Relaxed point defects in LiNb5O8 (P21/c)

Each is one defect in a periodic cell, named by the atoms that it adds and removes. Nearby atoms may have rearranged, and its site needn't be the most stable one. Unless it was free, the lattice is the bulk crystal's, which may come from another functional.

One interstitial H atom (HLi8Nb40O64, charge +1), loosely relaxed in r2SCAN:
113
Lattice="-4.7136 0 -9.5051 8.1329 -9.7237 0.0358 -8.1329 -9.7237 -0.0358" pbc="T T T"
Li -5.745 -13.863 -9.252
O -5.576 -12.005 -9.35
Nb -5.797 -8.422 -9.313
Nb 2.332 -8.425 -9.34
Li -5.808 -4.158 -9.262
O -5.715 -2.241 -9.333
O -9.167 -7.492 -8.732
O -1.009 -7.462 -8.682
Nb -9.089 -11.16 -8.571
Nb -0.958 -11.137 -8.539
Nb -10.84 -8.671 -8.505
Nb -2.736 -8.593 -8.436
O -2.724 -12.184 -8.321
O -2.736 -2.493 -8.335
O -4.35 -14.578 -8.105
O 3.648 -9.755 -8.08
O -4.48 -9.714 -8.095
O -4.406 -4.837 -8.102
Nb -6.228 -10.882 -7.697
O -6.236 -7.27 -7.72
O 1.941 -7.302 -7.705
Nb 1.939 -10.966 -7.573
Nb -7.82 -8.564 -7.51
Nb 0.331 -8.53 -7.521
O -7.777 -12.262 -7.39
O 0.312 -12.252 -7.322
O -9.563 -9.707 -7.251
O -1.42 -9.682 -7.23
O -1.604 -14.565 -7.006
O -1.592 -4.846 -7.028
O -3.364 -17.123 -6.894
O -3.394 -7.371 -6.882
Nb -3.344 -13.417 -6.743
Nb -3.337 -3.741 -6.746
Nb -4.936 -15.748 -6.576
O -4.925 -12.124 -6.541
Nb -4.959 -6.011 -6.546
O -4.93 -2.424 -6.524
O -6.686 -14.59 -6.171
O -6.801 -9.72 -6.157
O 1.329 -9.73 -6.192
O -6.7 -4.859 -6.14
O -0.277 -7.284 -5.962
O -8.419 -7.316 -5.936
Nb -0.328 -3.779 -5.787
Nb -2.077 -16.029 -5.703
Nb -0.352 -13.53 -5.727
Nb -2.075 -6.291 -5.694
O -2.012 -12.337 -5.514
O -2.001 -2.619 -5.544
Nb -5.386 -13.288 -4.964
Li -5.415 -9.026 -5.006
Li 2.707 -9.01 -4.966
O -5.553 -7.169 -4.901
O 2.575 -7.16 -4.893
Nb -5.382 -3.593 -4.924
O -7.34 -12.268 -4.635
O 0.808 -12.275 -4.573
Nb 0.649 -6.131 -4.552
Nb 0.643 -15.86 -4.532
Li -7.467 -10.406 -4.514
Li 0.609 -10.412 -4.481
O -2.732 -16.812 -3.977
O -2.725 -7.078 -3.973
Nb -4.402 -15.627 -3.773
Nb -2.671 -13.121 -3.792
Nb -2.665 -3.422 -3.827
Nb -4.408 -5.915 -3.737
O -4.464 -12.119 -3.572
O 3.703 -12.088 -3.585
O 2.003 -9.73 -3.367
O 1.953 -4.834 -3.354
O 1.952 -14.557 -3.32
O -6.071 -9.716 -3.345
O 0.217 -7.284 -2.963
O 0.189 -17.018 -2.943
Nb 0.201 -13.391 -2.909
Nb 0.225 -3.673 -2.94
Nb -1.409 -15.735 -2.757
Nb -1.388 -6.02 -2.743
O -1.374 -12.031 -2.598
O -1.357 -2.291 -2.635
O -3.14 -14.584 -2.49
O -3.11 -4.862 -2.489
O -3.317 -9.728 -2.274
O 4.846 -9.743 -2.259
O -5.08 -7.173 -2.156
O 3.054 -7.173 -2.139
Nb -5.05 -10.877 -1.997
Nb 3.05 -10.848 -2.049
O -6.658 -12.15 -1.804
O 1.478 -12.129 -1.767
Nb -6.648 -8.527 -1.844
Nb 1.514 -8.515 -1.767
O -0.394 -14.573 -1.403
O -8.382 -9.709 -1.444
O -0.248 -9.693 -1.356
O -0.398 -4.806 -1.413
O -2.041 -16.99 -1.196
O -2.008 -7.235 -1.167
Nb 6.112 -10.769 -1.081
Nb -2.04 -10.764 -1.009
Nb -3.791 -8.276 -0.951
Nb 4.281 -8.29 -0.926
O -3.707 -11.952 -0.79
O 4.409 -11.907 -0.754
H 2.555 -9.669 -0.541
Li 1.014 -15.278 -0.244
Nb -7.079 -11.002 -0.194
Li 0.977 -5.517 -0.237
O 0.87 -17.145 -0.144
Nb 1.053 -10.982 -0.149
O 0.834 -7.368 -0.122

One interstitial H atom (HLi8Nb40O64, charge -1), loosely relaxed in r2SCAN:
113
Lattice="-4.7136 0 -9.5051 8.1329 -9.7237 0.0358 -8.1329 -9.7237 -0.0358" pbc="T T T"
O -5.635 -12.026 -9.354
O -5.614 -2.313 -9.365
Li -5.738 -13.891 -9.278
Nb -5.777 -8.442 -9.325
Nb 2.364 -8.444 -9.277
Li -5.732 -4.17 -9.27
O -9.134 -7.491 -8.755
O -1.007 -7.499 -8.712
Nb -9.085 -11.165 -8.584
Nb -0.962 -11.156 -8.559
Nb -10.812 -8.675 -8.55
Nb -2.688 -8.678 -8.497
O -2.704 -12.238 -8.366
O -2.714 -2.502 -8.355
O -4.389 -14.573 -8.129
O -4.462 -9.75 -8.113
O 3.685 -9.743 -8.083
O -4.36 -4.855 -8.12
Nb -6.2 -10.923 -7.682
Nb 1.942 -10.894 -7.679
O -6.213 -7.287 -7.733
O 1.92 -7.299 -7.69
Nb 0.33 -8.558 -7.481
Nb -7.81 -8.549 -7.528
O -7.786 -12.256 -7.374
O 0.368 -12.23 -7.345
O -9.535 -9.71 -7.263
O -1.405 -9.71 -7.222
O -1.561 -14.57 -7.01
O -1.576 -4.857 -7.011
O -3.335 -17.121 -6.899
O -3.359 -7.402 -6.897
Nb -3.366 -13.485 -6.77
Nb -3.329 -3.734 -6.758
Nb -4.921 -6.02 -6.558
Nb -4.904 -15.753 -6.533
O -4.923 -12.154 -6.534
O -4.906 -2.417 -6.544
O -6.801 -9.731 -6.19
O -6.676 -4.86 -6.176
O -6.677 -14.604 -6.144
O 1.335 -9.736 -6.149
O -8.427 -7.305 -5.976
O -0.285 -7.321 -5.919
Nb -0.3 -13.453 -5.801
Nb -2.12 -16.009 -5.703
Nb -2.081 -6.305 -5.7
Nb -0.313 -3.79 -5.743
O -2.02 -12.346 -5.568
O -1.996 -2.63 -5.534
Li -5.426 -9.021 -5.025
Li 2.718 -9.048 -4.984
Nb -5.367 -3.575 -4.959
Nb -5.358 -13.306 -4.924
O -5.593 -7.172 -4.918
O 2.55 -7.208 -4.87
Nb 0.637 -15.864 -4.576
O -7.294 -12.268 -4.636
O 0.864 -12.242 -4.619
Li -7.448 -10.422 -4.531
Li 0.683 -10.402 -4.491
Nb 0.656 -6.153 -4.546
H -0.885 -14.554 -4.201
O -2.687 -16.819 -3.956
O -2.726 -7.104 -3.974
Nb -4.408 -15.684 -3.777
Nb -2.612 -13.175 -3.82
Nb -4.404 -5.938 -3.773
Nb -2.65 -3.428 -3.81
O -4.393 -12.138 -3.58
O 3.698 -12.125 -3.553
O 1.943 -14.571 -3.376
O -6.067 -9.729 -3.389
O 2.06 -9.726 -3.34
O 1.963 -4.863 -3.337
O 0.209 -17.022 -2.976
Nb 0.173 -13.394 -2.979
O 0.19 -7.312 -2.969
Nb 0.213 -3.71 -2.957
Nb -1.388 -6.002 -2.75
Nb -1.368 -15.73 -2.683
O -1.366 -12.033 -2.621
O -1.36 -2.329 -2.617
O -3.148 -14.611 -2.502
O -3.143 -4.876 -2.497
O -3.297 -9.742 -2.297
O 4.827 -9.747 -2.255
O -5.066 -7.201 -2.176
O 3.064 -7.223 -2.137
Nb -5.052 -10.873 -2.023
Nb 3.07 -10.881 -1.983
O -6.632 -12.163 -1.821
O 1.469 -12.152 -1.79
Nb -6.629 -8.558 -1.829
Nb 1.494 -8.56 -1.79
O -0.329 -14.592 -1.381
O -8.388 -9.709 -1.427
O -0.262 -9.712 -1.387
O -0.371 -4.864 -1.395
O -1.999 -7.237 -1.158
O -2.004 -16.957 -1.131
Nb -2.038 -10.774 -1.033
Nb 6.102 -10.787 -0.998
Nb -3.779 -8.29 -0.979
Nb 4.35 -8.3 -0.933
O -3.705 -11.956 -0.797
O 4.426 -11.961 -0.767
O 0.883 -17.134 -0.151
Li 1.017 -15.275 -0.228
Nb -7.071 -11.016 -0.225
Nb 1.053 -11.024 -0.177
Li 1.003 -5.557 -0.245
O 0.88 -7.412 -0.146

One interstitial H atom (HLi8Nb40O64, atomic moments summing to 0.9 μB), loosely relaxed in r2SCAN:
113
Lattice="-4.7136 0 -9.5051 8.1329 -9.7237 0.0358 -8.1329 -9.7237 -0.0358" pbc="T T T"
O -5.621 -12.033 -9.36
Nb -5.782 -8.437 -9.354
O -5.61 -2.308 -9.367
Li -5.73 -13.898 -9.271
Nb 2.356 -8.44 -9.304
Li -5.737 -4.169 -9.272
O -9.133 -7.499 -8.752
O -1.009 -7.503 -8.706
Nb -9.075 -11.171 -8.577
Nb -0.955 -11.162 -8.553
Nb -10.817 -8.678 -8.532
Nb -2.696 -8.683 -8.488
O -2.721 -12.221 -8.339
O -2.722 -2.491 -8.333
O -4.378 -14.594 -8.104
O -4.473 -9.75 -8.126
O 3.674 -9.737 -8.084
O -4.362 -4.866 -8.113
Nb -6.219 -10.923 -7.696
Nb 1.929 -10.903 -7.673
O -6.203 -7.308 -7.735
O 1.932 -7.308 -7.691
Nb -7.792 -8.588 -7.542
Nb 0.338 -8.587 -7.497
O -7.789 -12.276 -7.376
O 0.368 -12.246 -7.344
O -9.553 -9.714 -7.266
O -1.419 -9.717 -7.225
O -1.589 -14.576 -7.011
O -1.582 -4.859 -7.011
O -3.333 -17.131 -6.894
O -3.361 -7.42 -6.897
Nb -3.365 -13.459 -6.752
Nb -3.338 -3.727 -6.748
Nb -4.924 -15.783 -6.567
Nb -4.927 -6.052 -6.589
O -4.918 -2.424 -6.552
O -4.937 -12.16 -6.537
O -6.672 -14.608 -6.151
O -6.778 -9.729 -6.178
O -6.676 -4.871 -6.177
O 1.361 -9.725 -6.143
O -8.422 -7.328 -5.974
O -0.284 -7.334 -5.93
Nb -0.299 -13.473 -5.803
Nb -0.314 -3.813 -5.754
Nb -2.08 -16.028 -5.697
Nb -2.073 -6.316 -5.704
O -2.018 -12.355 -5.563
O -2 -2.639 -5.534
Li -5.413 -9.016 -5.011
Li 2.741 -9.038 -4.975
Nb -5.363 -3.572 -4.955
Nb -5.356 -13.308 -4.922
O -5.576 -7.156 -4.927
O 2.586 -7.183 -4.879
Nb 0.634 -15.863 -4.581
O -7.311 -12.284 -4.627
O 0.857 -12.247 -4.619
Nb 0.642 -6.154 -4.567
Li -7.452 -10.426 -4.531
Li 0.689 -10.403 -4.493
H -0.872 -14.56 -4.205
O -2.707 -16.812 -3.968
O -2.724 -7.1 -3.979
Nb -4.412 -15.653 -3.751
Nb -2.619 -13.163 -3.813
Nb -4.401 -5.916 -3.767
Nb -2.649 -3.42 -3.808
O -4.401 -12.139 -3.567
O 3.694 -12.126 -3.543
O 1.938 -14.573 -3.38
O -6.077 -9.728 -3.375
O 2.062 -9.717 -3.334
O 1.95 -4.857 -3.339
O 0.201 -17.013 -2.975
Nb 0.169 -13.398 -2.983
O 0.201 -7.299 -2.967
Nb 0.211 -3.679 -2.932
Nb -1.383 -5.999 -2.771
Nb -1.372 -15.723 -2.692
O -1.366 -12.033 -2.619
O -1.362 -2.312 -2.618
O -3.149 -14.61 -2.492
O -3.144 -4.873 -2.498
O -3.299 -9.738 -2.285
O 4.826 -9.739 -2.246
O -5.066 -7.181 -2.179
O 3.063 -7.188 -2.129
Nb -5.056 -10.866 -2.011
Nb 3.064 -10.879 -1.977
Nb -6.635 -8.525 -1.856
O -6.648 -12.149 -1.817
O 1.456 -12.149 -1.797
Nb 1.49 -8.533 -1.811
O -0.325 -14.598 -1.381
O -8.381 -9.703 -1.427
O -0.254 -9.71 -1.394
O -0.361 -4.861 -1.408
O -1.999 -7.237 -1.186
O -2.007 -16.945 -1.138
Nb -2.028 -10.771 -1.024
Nb 6.11 -10.775 -0.996
Nb -3.777 -8.282 -0.974
Nb 4.349 -8.292 -0.927
O -3.715 -11.948 -0.798
O 4.421 -11.949 -0.767
O 0.893 -17.144 -0.152
Li 1.034 -15.277 -0.227
Nb -7.07 -11.015 -0.202
Nb 1.052 -11.03 -0.17
Li 1.018 -5.56 -0.246
O 0.889 -7.42 -0.148
